Relaxed structures: bilayer CaCl2(H2O)2

The layers stand free in vacuum.

One layer alone (2 Ca, 4 Cl, 8 H and 4 O atoms), relaxed in r2SCAN+rVV10:
18
Lattice="5.6709 0 0 0 7.5715 0 0 0 25.92" pbc="T T F"
H 3.719 0.915 13.749
H 4.788 4.7 13.749
O 4.02 1.722 14.182
O 4.486 5.508 14.182
H 3.202 2.25 14.289
H 5.305 6.036 14.289
Cl 1.5 3.546 14.512
Cl 1.335 7.332 14.512
Ca 0 1.718 15.859
Ca 2.836 5.504 15.859
Cl 4.173 3.549 17.204
Cl 4.333 7.334 17.204
H 2.464 2.261 17.423
H 0.371 6.047 17.423
O 1.654 1.723 17.532
O 1.182 5.508 17.532
H 1.972 0.913 17.95
H 0.863 4.699 17.95
